Relaxed structures: P4/mmm MnPt(110) on R-3m RbLuSe2(0001)

2 cells of MnPt(110) on 2 of RbLuSe2(0001), with [1-10] along [11-20]; the film is strained by +2.9% and −2.4% in the plane and −0.2% along its normal. The learned potential PET-MAD placed the film on the substrate, for up to three pairs of terminations. DFT then relaxed up to 6 Å on each side of the interface, with the rest of the substrate held and the rest of the film rigid, and the same atoms of each slab alone.

The interface (6 Lu, 12 Mn, 12 Pt, 6 Rb and 12 Se atoms), relaxed in r2SCAN+rVV10:
48
Lattice="-2.0555 3.5602 0 -6.1664 -3.5602 0 0 0 50.4" pbc="T T F"
Rb -4.135 -0.015 7.04
Se -6.185 -1.194 9.172
Se -2.044 -1.177 9.169
Lu -4.134 -2.383 10.711
Lu -2.043 1.195 10.704
Se -4.108 0.005 12.253
Se -0.006 -0.001 12.257
Rb -6.166 -1.187 14.614
Rb -2.056 -1.187 14.614
Se -4.111 -2.374 17.033
Se -2.055 1.187 17.033
Lu -4.111 0 18.558
Lu 0 0 18.558
Se -6.166 -1.187 20.083
Se -2.056 -1.187 20.083
Rb -4.111 -2.374 22.503
Rb -2.055 1.187 22.503
Se -6.161 -3.557 24.888
Se -4.114 -0.002 24.898
Lu -6.181 -1.195 26.433
Lu -2.041 -1.178 26.429
Se -4.121 -2.379 27.913
Se -2.046 1.193 27.925
Rb -4.116 -0.002 30.152
Mn -6.103 -3.509 33.253
Mn -3.019 -1.733 33.363
Pt -5.58 -0.835 33.482
Pt -2.52 0.932 33.48
Pt -4.574 -2.629 35.396
Mn -7.132 -1.732 35.369
Pt -1.466 -0.834 35.395
Mn -4.047 0.049 35.386
Mn -6.104 -3.511 37.398
Mn -3.02 -1.731 37.389
Pt -5.592 -0.843 37.396
Pt -2.504 0.94 37.396
Pt -4.562 -2.622 39.407
Mn -7.131 -1.732 39.407
Pt -1.478 -0.842 39.407
Mn -4.048 0.048 39.407
Mn -6.103 -3.512 41.4
Mn -3.02 -1.732 41.4
Pt -5.59 -0.842 41.4
Pt -2.506 0.939 41.4
Pt -4.562 -2.622 43.393
Mn -7.131 -1.732 43.393
Pt -1.478 -0.842 43.393
Mn -4.048 0.048 43.393

The slab of R-3m RbLuSe2(0001) alone (6 Lu, 6 Rb and 12 Se atoms), relaxed in r2SCAN+rVV10:
24
Lattice="-2.0555 3.5602 0 -6.1664 -3.5602 0 0 0 38.4" pbc="T T F"
Rb -4.135 -0.015 7.683
Se -6.185 -1.194 9.815
Se -2.044 -1.177 9.812
Lu -2.043 1.195 11.348
Lu -4.134 -2.383 11.354
Se -4.108 0.005 12.896
Se -0.006 -0.001 12.901
Rb -6.166 -1.187 15.257
Rb -2.056 -1.187 15.257
Se -4.111 -2.374 17.677
Se -2.055 1.187 17.677
Lu -4.111 0 19.201
Lu 0 0 19.201
Se -6.166 -1.187 20.726
Se -2.056 -1.187 20.726
Rb -4.111 -2.374 23.146
Rb -2.055 1.187 23.146
Se -8.217 0.002 25.555
Se -4.114 -0.003 25.573
Lu -6.186 -1.2 27.081
Lu -4.089 2.384 27.086
Se -6.185 1.175 28.6
Se -2.034 1.198 28.612
Rb -4.106 0.002 30.681

The strained slab of P4/mmm MnPt(110) alone (12 Mn and 12 Pt atoms), relaxed in r2SCAN+rVV10:
24
Lattice="-2.0555 3.5602 0 -6.1664 -3.5602 0 0 0 23.04" pbc="T T F"
Mn -6.101 -3.511 6.415
Mn -3.017 -1.731 6.415
Pt -5.587 -0.841 6.606
Pt -2.504 0.939 6.606
Pt -4.559 -2.621 8.509
Mn -7.129 -1.731 8.491
Pt -1.476 -0.841 8.509
Mn -4.045 0.05 8.491
Mn -6.101 -3.511 10.506
Mn -3.018 -1.731 10.506
Pt -5.587 -0.841 10.509
Pt -2.504 0.939 10.509
Pt -4.559 -2.621 12.516
Mn -7.128 -1.731 12.516
Pt -1.476 -0.841 12.516
Mn -4.045 0.049 12.516
Mn -6.101 -3.511 14.509
Mn -3.017 -1.731 14.509
Pt -5.587 -0.841 14.509
Pt -2.504 0.939 14.509
Pt -4.559 -2.621 16.503
Mn -7.128 -1.731 16.503
Pt -1.476 -0.841 16.503
Mn -4.045 0.049 16.503
